Relaxed structures from a DFT study of B in place of Al at the 180° domain wall on (21-30) in wurtzite AlN

They can include metastable forms and reference structures, such as a clean host or a free molecule. Learned potentials proposed many of the starting structures, and made any amorphous part.

The defect with the wall at one place (Al107BN108), relaxed in r2SCAN+rVV10:
216
Lattice="9.9454 0 0 0 8.2116 0 -0.0002 2.931 27.5021" pbc="T T T"
N 2.64 0.239 0.375
N 7.613 0.239 0.373
Al 4.556 0.253 0.38
Al 9.529 0.252 0.381
N 0.153 1.987 0.718
Al 2.069 1.972 0.72
N 5.126 1.986 0.717
Al 7.043 1.972 0.719
N 2.635 5.525 1.401
Al 4.557 5.529 1.408
N 7.608 5.525 1.399
Al 9.529 5.529 1.41
N 0.165 7.281 1.717
Al 2.053 7.273 1.707
N 5.138 7.28 1.715
Al 7.026 7.273 1.706
N 2.648 2.589 2.396
Al 4.54 2.588 2.389
N 7.621 2.589 2.394
Al 9.513 2.588 2.393
N 0.161 4.343 2.742
Al 2.054 4.347 2.732
N 5.135 4.343 2.737
Al 7.028 4.347 2.73
N 2.642 7.866 3.409
Al 4.54 7.869 3.413
N 7.616 7.866 3.408
Al 9.513 7.869 3.416
N 0.156 1.417 3.757
Al 2.055 1.414 3.754
N 5.129 1.416 3.751
Al 7.029 1.413 3.752
N 2.641 4.929 4.434
Al 4.54 4.93 4.433
N 7.616 4.929 4.431
Al 9.513 4.93 4.442
N 0.156 6.693 4.771
Al 2.055 6.692 4.766
N 5.128 6.692 4.765
Al 7.029 6.692 4.764
N 2.641 2 5.45
Al 4.54 2 5.446
N 7.614 1.999 5.447
Al 9.513 2.001 5.455
N 0.154 3.761 5.807
Al 2.053 3.76 5.795
N 5.127 3.76 5.79
Al 7.028 3.76 5.79
N 2.64 7.278 6.463
Al 4.54 7.277 6.461
N 7.614 7.277 6.461
Al 9.512 7.279 6.469
N 0.153 0.829 6.815
Al 2.052 0.827 6.807
N 5.127 0.825 6.801
Al 7.025 0.825 6.803
N 2.635 4.344 7.496
Al 4.537 4.344 7.486
N 7.615 4.343 7.488
Al 9.514 4.344 7.513
N 0.153 6.114 7.832
Al 2.049 6.11 7.82
N 5.126 6.106 7.817
Al 7.025 6.106 7.816
N 2.639 1.41 8.502
Al 4.537 1.411 8.494
N 7.61 1.407 8.498
Al 9.507 1.415 8.514
N 5.122 3.169 8.839
Al 7.022 3.166 8.836
N 0.148 3.166 8.888
Al 2.045 3.165 8.851
N 2.643 6.702 9.515
Al 4.537 6.69 9.515
N 7.617 6.694 9.511
Al 9.509 6.702 9.534
N 5.128 8.446 9.849
Al 7.022 8.446 9.859
N 0.154 8.472 9.887
Al 2.045 8.458 9.868
N 7.62 3.747 10.531
Al 4.521 3.757 10.538
N 2.63 3.748 10.555
Al 9.503 3.759 10.608
N 0.145 5.506 10.839
Al 2.063 5.507 10.831
N 5.117 5.502 10.835
Al 7.037 5.496 10.827
N 7.612 9.045 11.529
N 2.617 9.07 11.543
Al 4.537 9.066 11.516
Al 9.527 9.086 11.581
Al 2.008 2.584 11.906
N 5.111 2.577 11.853
Al 7.029 2.561 11.853
N 0.11 2.635 12.059
Al 0.258 6.054 12.622
N 2.165 6.101 12.607
Al 5.221 6.098 12.615
N 7.149 6.075 12.614
Al 2.74 7.827 12.95
N 4.658 7.838 12.937
Al 7.708 7.811 12.945
N 9.621 7.795 12.95
B 0.34 3.179 13.639
Al 5.222 3.179 13.628
N 7.105 3.173 13.612
N 1.986 3.198 13.679
N 9.697 4.714 13.893
Al 2.711 4.916 13.937
N 4.602 4.91 13.93
Al 7.781 4.861 13.904
Al 0.281 8.489 14.566
N 2.162 8.455 14.612
Al 5.246 8.465 14.599
N 7.147 8.475 14.606
N 9.704 2.127 14.78
Al 2.711 2.007 14.946
N 4.607 2 14.934
Al 7.781 2.027 14.887
Al 0.276 5.485 15.593
N 2.165 5.525 15.632
Al 5.251 5.514 15.608
N 7.161 5.51 15.589
Al 7.734 7.275 15.942
N 9.633 7.28 15.916
Al 2.76 7.278 15.96
N 4.663 7.276 15.95
Al 0.279 2.614 16.577
N 2.168 2.592 16.645
Al 5.25 2.581 16.619
N 7.159 2.58 16.601
Al 2.764 4.348 16.975
N 4.667 4.343 16.967
Al 7.732 4.344 16.96
N 9.627 4.352 16.967
Al 0.275 7.86 17.623
N 2.173 7.866 17.649
Al 5.249 7.861 17.645
N 7.148 7.859 17.64
N 9.633 9.63 17.935
Al 2.76 9.626 17.986
N 4.663 9.624 17.98
Al 7.734 9.623 17.964
Al 0.275 4.933 18.657
N 2.174 4.933 18.667
Al 5.248 4.93 18.663
N 7.145 4.929 18.657
Al 2.76 6.693 19.004
N 4.659 6.691 19.003
Al 7.734 6.69 18.997
N 9.633 6.696 18.992
Al 0.271 10.21 19.654
N 2.17 10.209 19.679
Al 5.249 10.208 19.676
N 7.149 10.207 19.667
Al 2.759 3.757 20.02
N 4.659 3.756 20.018
Al 7.733 3.757 20.012
N 9.631 3.757 20.011
Al 0.273 7.278 20.69
N 2.171 7.277 20.699
Al 5.246 7.277 20.697
N 7.144 7.275 20.693
Al 2.757 9.038 21.036
N 4.658 9.038 21.035
Al 7.732 9.037 21.029
N 9.631 9.041 21.022
Al 0.271 4.342 21.709
N 2.17 4.343 21.714
Al 5.244 4.342 21.714
N 7.144 4.342 21.709
N 9.629 6.104 22.049
Al 2.757 6.103 22.054
N 4.656 6.103 22.054
Al 7.731 6.103 22.051
Al 0.269 9.623 22.727
N 2.169 9.622 22.733
Al 5.242 9.622 22.733
N 7.143 9.621 22.728
Al 2.757 3.171 23.069
N 4.656 3.172 23.072
Al 7.731 3.171 23.066
N 9.628 3.173 23.068
Al 0.269 6.689 23.746
Al 5.242 6.689 23.749
N 7.141 6.686 23.748
N 2.168 6.686 23.75
Al 2.757 8.446 24.087
N 4.655 8.449 24.092
Al 7.73 8.446 24.084
N 9.628 8.45 24.087
Al 0.27 3.755 24.77
N 2.163 3.759 24.765
Al 5.243 3.755 24.772
N 7.136 3.759 24.763
Al 2.757 5.514 25.112
N 4.649 5.514 25.107
Al 7.73 5.514 25.11
N 9.622 5.514 25.105
Al 0.271 9.041 25.792
N 2.159 9.033 25.785
Al 5.244 9.041 25.794
N 7.133 9.033 25.783
Al 2.741 10.784 26.093
N 4.662 10.789 26.102
Al 7.714 10.785 26.092
N 9.635 10.789 26.101
Al 0.255 6.13 26.782
N 2.172 6.116 26.785
Al 5.228 6.131 26.782
N 7.145 6.116 26.783
Al 2.741 7.85 27.121
Al 7.715 7.85 27.12
N 4.657 7.863 27.127
N 9.63 7.864 27.127

The defect with the wall at one place (Al107BN108), relaxed in r2SCAN+rVV10:
216
Lattice="9.9454 0 0 0 8.2116 0 -0.0002 2.931 27.5021" pbc="T T T"
N 2.64 0.239 0.375
N 7.613 0.239 0.374
Al 4.556 0.252 0.381
Al 9.529 0.252 0.381
N 0.153 1.986 0.718
Al 2.069 1.971 0.72
N 5.126 1.986 0.717
Al 7.043 1.971 0.719
N 2.635 5.524 1.4
Al 4.557 5.529 1.408
N 7.609 5.524 1.399
Al 9.53 5.528 1.41
N 0.166 7.28 1.718
Al 2.054 7.273 1.707
N 5.139 7.28 1.716
Al 7.027 7.273 1.706
N 2.649 2.588 2.396
Al 4.541 2.588 2.39
N 7.622 2.588 2.395
Al 9.513 2.588 2.393
N 0.162 4.343 2.742
Al 2.055 4.346 2.732
N 5.136 4.343 2.737
Al 7.029 4.346 2.73
N 2.643 7.865 3.409
Al 4.542 7.868 3.413
N 7.617 7.865 3.409
Al 9.514 7.868 3.416
N 0.157 1.417 3.757
Al 2.056 1.413 3.754
N 5.13 1.416 3.751
Al 7.03 1.413 3.753
N 2.643 4.929 4.433
Al 4.541 4.93 4.433
N 7.617 4.929 4.431
Al 9.515 4.93 4.441
N 0.157 6.693 4.772
Al 2.057 6.692 4.767
N 5.13 6.691 4.767
Al 7.03 6.691 4.767
N 2.643 1.999 5.45
Al 4.542 1.999 5.447
N 7.616 1.998 5.449
Al 9.515 2 5.455
N 0.156 3.76 5.805
Al 2.054 3.759 5.793
N 5.13 3.759 5.788
Al 7.03 3.759 5.79
N 2.643 7.278 6.464
Al 4.542 7.277 6.463
N 7.615 7.276 6.465
Al 9.514 7.279 6.469
N 0.155 0.829 6.816
Al 2.054 0.827 6.807
N 5.129 0.825 6.803
Al 7.027 0.825 6.805
N 2.638 4.344 7.492
Al 4.539 4.343 7.484
N 7.618 4.343 7.486
Al 9.516 4.344 7.509
N 0.155 6.112 7.832
Al 2.053 6.108 7.823
N 5.13 6.103 7.819
Al 7.029 6.103 7.823
N 2.642 1.412 8.502
Al 4.542 1.41 8.5
N 7.612 1.41 8.501
Al 9.511 1.414 8.516
Al 2.05 3.169 8.85
N 5.126 3.172 8.837
Al 7.026 3.171 8.838
N 0.152 3.168 8.883
N 2.644 6.695 9.515
Al 4.544 6.689 9.513
N 7.615 6.686 9.521
Al 9.513 6.705 9.528
N 5.127 8.446 9.854
Al 7.026 8.444 9.853
N 0.153 8.475 9.891
Al 2.05 8.456 9.86
Al 4.529 3.748 10.536
N 7.621 3.752 10.532
Al 9.511 3.75 10.6
N 2.633 3.751 10.552
N 0.169 5.508 10.852
Al 2.05 5.513 10.86
N 5.136 5.506 10.868
Al 7.032 5.506 10.881
N 7.624 9.028 11.547
Al 4.529 9.037 11.553
N 2.637 9.056 11.558
Al 9.508 9.065 11.612
N 5.11 2.566 11.849
Al 7.033 2.562 11.846
Al 2.009 2.586 11.896
N 0.107 2.632 12.052
N 2.622 6.119 12.529
Al 4.534 6.119 12.534
Al 9.573 6.07 12.538
N 7.657 6.093 12.554
N 0.154 7.824 12.877
Al 2.064 7.848 12.867
N 5.135 7.843 12.868
Al 7.057 7.826 12.869
B 0.339 3.189 13.632
Al 5.221 3.181 13.619
N 7.1 3.166 13.608
N 1.979 3.192 13.672
N 9.712 4.699 13.899
Al 7.769 4.834 13.943
Al 2.682 4.898 13.959
N 4.601 4.889 13.954
Al 0.259 8.507 14.612
N 2.172 8.465 14.636
Al 5.231 8.473 14.637
N 7.164 8.481 14.629
N 9.695 2.131 14.783
Al 2.714 2.005 14.941
N 4.605 2.003 14.932
Al 7.781 2.02 14.887
Al 0.273 5.484 15.579
N 2.154 5.53 15.631
Al 5.247 5.512 15.598
N 7.152 5.511 15.591
Al 7.732 7.275 15.935
N 9.624 7.272 15.913
Al 2.758 7.281 15.952
N 4.656 7.269 15.952
Al 0.277 2.62 16.578
N 2.166 2.597 16.642
Al 5.247 2.588 16.619
N 7.156 2.584 16.601
N 4.662 4.347 16.968
Al 7.728 4.344 16.965
Al 2.762 4.351 16.975
N 9.622 4.357 16.965
Al 0.272 7.857 17.624
N 2.17 7.865 17.647
Al 5.247 7.86 17.647
N 7.144 7.857 17.638
N 9.631 9.63 17.931
Al 2.756 9.626 17.982
N 4.66 9.624 17.977
Al 7.73 9.622 17.961
Al 0.272 4.935 18.656
N 2.171 4.934 18.666
Al 5.244 4.931 18.663
N 7.142 4.931 18.659
Al 2.757 6.694 19.003
N 4.656 6.691 19.003
Al 7.731 6.691 18.997
N 9.629 6.696 18.992
Al 0.268 10.209 19.651
N 2.167 10.209 19.676
Al 5.246 10.209 19.674
N 7.146 10.207 19.665
Al 2.756 3.757 20.018
N 4.656 3.756 20.018
Al 7.731 3.756 20.012
N 9.629 3.757 20.009
Al 0.27 7.279 20.69
N 2.169 7.277 20.698
Al 5.243 7.277 20.697
N 7.142 7.276 20.694
Al 2.755 9.038 21.035
N 4.655 9.039 21.034
Al 7.729 9.037 21.028
N 9.628 9.041 21.021
Al 0.269 4.341 21.708
N 2.168 4.343 21.713
Al 5.242 4.342 21.713
N 7.141 4.342 21.709
N 9.627 6.104 22.048
Al 2.755 6.103 22.054
N 4.654 6.103 22.054
Al 7.729 6.103 22.051
Al 0.267 9.623 22.726
N 2.167 9.622 22.732
Al 5.241 9.622 22.733
N 7.141 9.621 22.728
Al 2.756 3.172 23.068
N 4.654 3.172 23.071
Al 7.729 3.171 23.066
N 9.626 3.173 23.068
Al 0.268 6.689 23.745
N 2.167 6.686 23.75
Al 5.241 6.689 23.749
N 7.14 6.686 23.748
Al 2.755 8.446 24.086
N 4.654 8.449 24.091
Al 7.729 8.446 24.084
N 9.627 8.45 24.087
Al 0.269 3.755 24.77
N 2.162 3.759 24.765
Al 5.242 3.755 24.771
N 7.135 3.759 24.763
Al 2.756 5.514 25.111
N 4.649 5.513 25.107
Al 7.729 5.514 25.11
N 9.621 5.514 25.105
Al 0.27 9.041 25.792
N 2.159 9.033 25.784
Al 5.244 9.041 25.794
N 7.132 9.033 25.783
Al 2.74 10.784 26.093
N 4.662 10.788 26.102
Al 7.713 10.784 26.092
N 9.634 10.789 26.101
Al 0.255 6.13 26.782
N 2.171 6.115 26.785
Al 5.228 6.13 26.782
N 7.144 6.116 26.784
Al 2.74 7.85 27.12
Al 7.714 7.85 27.119
N 4.656 7.863 27.126
N 9.63 7.863 27.126

The defect with the wall at one place (Al107BN108), relaxed in r2SCAN+rVV10:
216
Lattice="9.9454 0 0 0 8.2116 0 -0.0002 2.931 27.5021" pbc="T T T"
N 2.642 0.239 0.376
N 7.616 0.239 0.376
Al 4.558 0.252 0.382
Al 9.531 0.252 0.383
N 0.155 1.987 0.719
Al 2.071 1.972 0.721
N 5.128 1.986 0.718
Al 7.045 1.972 0.72
N 2.638 5.524 1.402
Al 4.559 5.528 1.41
N 7.611 5.524 1.401
Al 9.533 5.528 1.411
N 0.168 7.28 1.719
Al 2.056 7.272 1.709
N 5.141 7.28 1.717
Al 7.029 7.272 1.708
N 2.651 2.588 2.397
Al 4.543 2.587 2.391
N 7.625 2.588 2.396
Al 9.516 2.587 2.394
N 0.165 4.342 2.743
Al 2.058 4.346 2.733
N 5.138 4.342 2.738
Al 7.032 4.346 2.731
N 2.647 7.864 3.411
Al 4.545 7.867 3.415
N 7.62 7.864 3.41
Al 9.517 7.867 3.418
N 0.161 1.416 3.757
Al 2.06 1.412 3.755
N 5.134 1.415 3.752
Al 7.033 1.412 3.753
N 2.646 4.927 4.435
Al 4.545 4.928 4.436
N 7.62 4.928 4.432
Al 9.518 4.928 4.443
N 0.161 6.691 4.773
Al 2.06 6.69 4.769
N 5.133 6.69 4.768
Al 7.034 6.69 4.767
Al 4.545 1.997 5.449
N 7.62 1.998 5.448
N 2.646 1.997 5.451
Al 9.518 1.998 5.456
N 0.16 3.759 5.806
Al 2.059 3.757 5.796
N 5.133 3.757 5.792
Al 7.033 3.758 5.79
N 2.646 7.273 6.467
Al 4.545 7.274 6.465
N 7.62 7.275 6.463
Al 9.518 7.276 6.472
N 0.159 0.826 6.816
Al 2.058 0.823 6.808
N 5.133 0.823 6.803
Al 7.032 0.824 6.803
N 2.643 4.339 7.495
Al 4.543 4.341 7.489
N 7.621 4.343 7.485
Al 9.52 4.342 7.51
N 0.159 6.11 7.835
Al 2.057 6.103 7.827
N 5.133 6.102 7.822
Al 7.033 6.104 7.821
N 2.647 1.405 8.501
Al 4.545 1.406 8.499
N 7.618 1.41 8.497
Al 9.516 1.411 8.516
N 5.13 3.166 8.843
Al 7.031 3.169 8.838
N 0.159 3.164 8.882
Al 2.057 3.162 8.854
N 2.645 6.688 9.524
Al 4.545 6.687 9.52
N 7.62 6.692 9.515
Al 9.521 6.699 9.536
N 5.131 8.449 9.857
N 0.16 8.473 9.889
Al 2.057 8.453 9.862
Al 7.031 8.451 9.851
Al 4.544 3.74 10.543
N 7.625 3.758 10.523
N 2.634 3.728 10.557
Al 9.515 3.751 10.591
N 0.168 5.507 10.869
Al 2.06 5.499 10.868
N 5.128 5.505 10.868
Al 7.026 5.51 10.859
N 7.632 9.037 11.541
N 2.64 9.045 11.557
Al 4.545 9.036 11.557
Al 9.514 9.044 11.609
Al 2.009 2.579 11.944
N 5.183 2.572 11.893
Al 7.078 2.586 11.884
N 0.089 2.631 12.086
N 7.638 6.105 12.543
Al 9.515 6.042 12.569
N 2.648 6.068 12.573
Al 4.546 6.085 12.575
N 0.159 7.798 12.876
Al 2.079 7.824 12.865
N 5.126 7.837 12.869
Al 7.05 7.846 12.853
Al 4.571 3.193 13.546
N 7.808 3.222 13.502
B 9.45 3.2 13.539
N 2.69 3.175 13.553
N 0.077 4.705 13.852
Al 2.019 4.847 13.867
N 5.193 4.901 13.877
Al 7.111 4.912 13.875
Al 0.262 8.515 14.601
N 2.175 8.458 14.628
Al 5.245 8.464 14.638
N 7.164 8.482 14.619
N 9.675 2.109 14.81
Al 7.776 2.006 14.928
Al 2.76 1.966 14.971
N 4.676 1.976 14.972
Al 0.207 5.499 15.615
N 2.13 5.519 15.618
Al 5.259 5.525 15.648
N 7.178 5.54 15.648
Al 2.75 7.258 15.936
Al 7.741 7.294 15.944
N 9.625 7.295 15.922
N 4.647 7.265 15.954
Al 0.277 2.619 16.566
N 2.166 2.594 16.63
Al 5.26 2.59 16.628
N 7.155 2.6 16.61
N 4.65 4.346 16.968
N 9.618 4.349 16.978
Al 2.751 4.353 16.953
Al 7.735 4.353 16.975
Al 0.278 7.868 17.629
N 2.174 7.863 17.639
Al 5.242 7.867 17.649
N 7.141 7.873 17.643
N 9.634 9.638 17.934
Al 2.757 9.626 17.981
N 4.659 9.629 17.985
Al 7.734 9.632 17.971
Al 0.275 4.937 18.662
N 2.172 4.933 18.658
Al 5.24 4.933 18.667
N 7.138 4.935 18.667
Al 2.756 6.694 18.999
N 4.656 6.694 19.004
Al 7.728 6.698 18.998
N 9.629 6.7 18.991
Al 0.269 10.214 19.654
N 2.167 10.21 19.674
Al 5.245 10.212 19.68
N 7.147 10.214 19.671
Al 2.756 3.76 20.015
N 4.655 3.759 20.021
Al 7.73 3.763 20.018
N 9.629 3.762 20.014
Al 0.27 7.282 20.691
N 2.169 7.279 20.695
Al 5.243 7.28 20.699
N 7.142 7.28 20.696
Al 2.755 9.04 21.034
N 4.655 9.041 21.038
Al 7.73 9.041 21.032
N 9.629 9.044 21.023
Al 0.27 4.345 21.711
N 2.169 4.345 21.712
Al 5.242 4.345 21.716
N 7.141 4.346 21.714
N 9.628 6.107 22.049
Al 2.756 6.106 22.053
N 4.655 6.106 22.055
Al 7.729 6.107 22.053
Al 0.268 9.625 22.727
N 2.168 9.624 22.732
Al 5.241 9.624 22.735
N 7.142 9.624 22.731
Al 2.757 3.174 23.068
N 4.654 3.175 23.073
Al 7.73 3.174 23.069
N 9.627 3.175 23.07
Al 0.269 6.691 23.747
N 2.168 6.688 23.75
N 7.141 6.688 23.75
Al 5.242 6.691 23.75
Al 2.756 8.448 24.087
Al 7.73 8.448 24.086
N 4.655 8.451 24.093
N 9.628 8.452 24.088
Al 0.27 3.757 24.771
N 2.163 3.76 24.765
Al 5.243 3.757 24.773
N 7.136 3.761 24.766
Al 2.758 5.516 25.112
N 4.65 5.515 25.108
Al 7.731 5.516 25.111
N 9.623 5.516 25.106
Al 0.272 9.042 25.793
N 2.16 9.034 25.785
Al 5.245 9.042 25.796
N 7.134 9.034 25.785
Al 2.742 10.786 26.094
N 4.663 10.789 26.103
Al 7.715 10.786 26.094
N 9.636 10.79 26.102
Al 0.257 6.131 26.783
N 2.173 6.116 26.785
Al 5.23 6.131 26.784
N 7.146 6.117 26.785
Al 2.743 7.85 27.122
N 4.658 7.864 27.128
Al 7.716 7.851 27.121
N 9.632 7.864 27.128

The defect with the wall at one place (Al107BN108), relaxed in r2SCAN+rVV10:
216
Lattice="9.9454 0 0 0 8.2116 0 -0.0002 2.931 27.5021" pbc="T T T"
N 2.642 0.239 0.375
N 7.615 0.24 0.376
Al 4.558 0.252 0.381
Al 9.531 0.252 0.383
N 0.155 1.986 0.719
Al 2.072 1.972 0.72
N 5.128 1.985 0.717
Al 7.045 1.972 0.721
N 2.638 5.525 1.401
Al 4.56 5.528 1.409
N 7.612 5.525 1.402
Al 9.533 5.528 1.411
N 0.169 7.28 1.718
Al 2.057 7.273 1.708
N 5.142 7.28 1.716
Al 7.03 7.273 1.708
N 2.653 2.588 2.395
Al 4.545 2.587 2.391
N 7.626 2.589 2.396
Al 9.518 2.588 2.394
N 0.167 4.343 2.742
Al 2.06 4.346 2.732
N 5.14 4.342 2.737
Al 7.034 4.346 2.732
N 2.649 7.865 3.409
Al 4.547 7.868 3.414
N 7.623 7.865 3.409
Al 9.52 7.868 3.418
N 0.164 1.417 3.757
Al 2.063 1.413 3.754
N 5.137 1.416 3.752
Al 7.036 1.413 3.754
N 2.65 4.928 4.433
Al 4.549 4.929 4.435
N 7.624 4.929 4.433
Al 9.522 4.929 4.442
N 0.165 6.692 4.772
Al 2.065 6.691 4.768
N 5.138 6.691 4.766
Al 7.038 6.691 4.767
N 2.651 1.998 5.449
Al 4.551 1.999 5.448
N 7.625 1.999 5.449
Al 9.523 2 5.455
N 0.165 3.76 5.805
Al 2.064 3.759 5.794
N 5.138 3.759 5.791
Al 7.039 3.759 5.792
N 2.652 7.276 6.464
Al 4.551 7.277 6.463
N 7.625 7.277 6.463
Al 9.524 7.278 6.47
N 0.165 0.828 6.815
Al 2.064 0.825 6.806
N 5.139 0.825 6.803
Al 7.038 0.826 6.805
N 2.65 4.342 7.491
Al 4.551 4.343 7.487
N 7.628 4.343 7.488
Al 9.527 4.344 7.509
N 0.167 6.111 7.832
Al 2.064 6.106 7.823
N 5.14 6.104 7.819
Al 7.04 6.105 7.821
N 2.654 1.41 8.499
Al 4.553 1.41 8.498
N 7.626 1.412 8.5
Al 9.524 1.414 8.514
N 5.139 3.17 8.841
Al 7.04 3.171 8.844
N 0.167 3.168 8.881
Al 2.066 3.167 8.85
N 2.654 6.693 9.517
Al 4.553 6.69 9.514
N 7.628 6.693 9.515
Al 9.527 6.7 9.53
N 0.168 8.471 9.885
Al 2.067 8.454 9.86
N 5.14 8.45 9.854
Al 7.04 8.451 9.857
N 2.649 3.741 10.55
Al 4.56 3.746 10.543
N 7.634 3.76 10.534
Al 9.525 3.755 10.591
N 0.178 5.515 10.867
Al 2.07 5.511 10.864
N 5.138 5.513 10.863
Al 7.036 5.516 10.863
Al 4.557 9.043 11.547
N 7.635 9.026 11.549
N 2.646 9.045 11.553
Al 9.525 9.045 11.595
Al 2.029 2.586 11.916
N 5.189 2.579 11.891
Al 7.099 2.582 11.897
N 0.104 2.631 12.069
Al 9.523 6.042 12.566
N 2.656 6.086 12.568
Al 4.559 6.084 12.568
N 7.641 6.105 12.55
N 0.18 7.81 12.902
Al 2.067 7.845 12.899
N 5.138 7.848 12.891
Al 7.032 7.852 12.896
N 2.704 3.167 13.563
Al 4.572 3.172 13.572
N 7.847 3.171 13.569
B 9.491 3.171 13.571
N 0.09 4.709 13.845
Al 2.035 4.866 13.852
N 5.198 4.897 13.866
Al 7.131 4.897 13.876
Al 9.53 8.522 14.522
N 2.634 8.489 14.561
Al 4.563 8.491 14.556
N 7.627 8.471 14.553
N 0.091 2.134 14.742
Al 2.032 2.012 14.847
N 5.194 1.998 14.876
Al 7.122 2.007 14.883
Al 0.214 5.494 15.611
N 2.13 5.514 15.61
Al 5.254 5.527 15.634
N 7.168 5.528 15.65
N 9.647 7.271 15.945
Al 2.726 7.241 15.967
N 4.647 7.25 15.969
Al 7.731 7.262 15.979
Al 0.209 2.622 16.609
N 2.131 2.588 16.631
Al 5.248 2.597 16.655
N 7.165 2.605 16.668
Al 2.739 4.335 16.941
N 4.635 4.343 16.959
Al 7.729 4.35 16.983
N 9.605 4.359 16.982
Al 0.271 7.862 17.631
N 2.159 7.863 17.645
Al 5.235 7.865 17.638
N 7.129 7.871 17.649
Al 2.74 9.628 17.961
N 4.639 9.625 17.974
Al 7.727 9.625 17.986
N 9.618 9.623 17.954
Al 0.268 4.939 18.666
N 2.165 4.931 18.651
Al 5.228 4.934 18.663
N 7.126 4.938 18.672
Al 2.75 6.691 19
N 4.647 6.695 19.002
Al 7.719 6.695 19.007
N 9.619 6.698 18.998
Al 0.264 10.21 19.663
N 2.161 10.207 19.669
Al 5.233 10.208 19.677
N 7.133 10.209 19.682
Al 2.747 3.757 20.01
N 4.646 3.757 20.016
Al 7.719 3.759 20.019
N 9.62 3.758 20.014
Al 0.263 7.279 20.695
N 2.161 7.276 20.695
Al 5.235 7.278 20.698
N 7.134 7.279 20.701
Al 2.747 9.038 21.031
N 4.647 9.038 21.036
Al 7.722 9.039 21.039
N 9.622 9.042 21.029
Al 0.263 4.342 21.712
N 2.162 4.342 21.709
Al 5.235 4.343 21.713
N 7.134 4.344 21.716
Al 2.749 6.103 22.052
N 4.648 6.104 22.054
Al 7.722 6.104 22.056
N 9.621 6.105 22.052
Al 0.263 9.623 22.731
N 2.163 9.622 22.73
Al 5.235 9.623 22.734
N 7.135 9.623 22.736
Al 2.751 3.172 23.066
N 4.649 3.173 23.072
Al 7.724 3.173 23.071
N 9.622 3.173 23.071
Al 0.264 6.689 23.748
N 2.163 6.686 23.749
Al 5.237 6.689 23.75
N 7.136 6.687 23.752
Al 2.752 8.446 24.086
N 4.65 8.449 24.092
Al 7.725 8.446 24.089
N 9.623 8.45 24.091
Al 0.267 3.756 24.772
N 2.16 3.759 24.764
Al 5.239 3.756 24.772
N 7.132 3.76 24.767
Al 2.755 5.514 25.111
N 4.646 5.513 25.108
Al 7.727 5.515 25.113
N 9.619 5.514 25.108
Al 0.27 9.041 25.794
N 2.158 9.033 25.785
Al 5.242 9.041 25.795
N 7.131 9.034 25.787
Al 2.739 10.785 26.093
N 4.66 10.788 26.102
Al 7.713 10.785 26.095
N 9.634 10.789 26.103
Al 0.255 6.13 26.784
N 2.171 6.116 26.785
Al 5.228 6.13 26.783
N 7.144 6.117 26.786
Al 2.741 7.85 27.121
N 4.657 7.863 27.127
Al 7.715 7.85 27.123
N 9.631 7.863 27.128
